Relaxed surfaces of Ba2ZnMg3P4 (P-3m1)

Miller indices refer to the conventional cell with roughly a = 8.7 Å, c = 7.6 Å. A slab's termination, or an adsorbate's site, needn't be the most stable one. Unless it was free, the lattice is the bulk crystal's, which may come from another functional.

A (02-21) slab (16 Ba, 24 Mg, 32 P and 8 Zn atoms), relaxed in r2SCAN:
80
Lattice="8.6263 0 0 -4.3132 16.8746 0 0 0 27.8271" pbc="T T F"
Mg 4.313 0.401 8.257
Mg -2.216 8.808 8.379
Mg 2.216 8.807 8.379
Zn 0 0.321 8.536
P 4.314 7.512 8.6
Ba 4.312 13.603 8.734
P -2.196 16.042 8.677
P 2.196 16.043 8.677
Ba 2.128 5.129 8.77
Ba 6.496 5.128 8.768
P 0 7.603 8.788
Ba 0 13.567 8.812
P -0.001 2.649 9.059
P 4.312 2.739 9.134
P -2.211 11.173 9.143
P 2.209 11.173 9.143
Mg 2.146 1.543 9.931
Mg 6.479 1.544 9.931
Mg 0 9.962 9.974
Zn 4.312 10.152 10.013
Mg 4.314 7.194 11.17
Zn 0.001 7.129 11.263
Mg -2.176 15.597 11.282
Mg 2.177 15.598 11.282
P 2.121 5.938 11.978
P 6.506 5.938 11.977
P 0.001 14.343 12.048
P 4.314 14.399 12.019
Ba 0 3.493 12.23
Ba 4.313 3.503 12.256
Ba -2.152 11.943 12.257
Ba 2.152 11.943 12.257
P 4.313 9.485 12.397
P 2.113 1.011 12.485
P 6.512 1.012 12.485
P 0 9.435 12.463
Mg 2.134 8.233 13.191
Mg 6.492 8.233 13.191
Zn 4.313 16.723 13.216
Mg 0 16.637 13.256
Mg 2.135 5.503 14.636
Mg 6.492 5.503 14.636
Zn 0 13.888 14.611
Mg 4.313 13.973 14.572
P -2.113 12.725 15.342
P 2.114 12.725 15.342
P 0 4.301 15.364
P 4.314 4.251 15.43
Ba 2.152 1.793 15.57
Ba 6.474 1.793 15.57
Ba 0 10.243 15.597
Ba 4.313 10.233 15.572
P 2.12 7.798 15.85
P 6.505 7.798 15.849
P 0 16.211 15.808
P 4.313 16.268 15.779
Mg -2.137 15.013 16.545
Mg 2.136 15.013 16.545
Zn -0.001 6.607 16.564
Mg 4.313 6.542 16.657
Zn 4.314 3.584 17.814
Mg 0 3.774 17.853
Mg -2.146 12.193 17.896
Mg 2.148 12.193 17.896
P 2.211 2.563 18.684
P 6.417 2.564 18.685
P 4.314 10.997 18.693
P 0.001 11.087 18.768
Ba 0 0.169 19.015
P 0 6.133 19.039
Ba 4.314 0.134 19.094
Ba -2.128 8.608 19.057
Ba 2.13 8.608 19.059
P -2.117 14.569 19.15
P 2.117 14.568 19.15
P 4.313 6.224 19.227
Zn 0 13.415 19.291
Mg 2.216 4.929 19.448
Mg 6.41 4.929 19.448
Mg 4.313 13.335 19.571
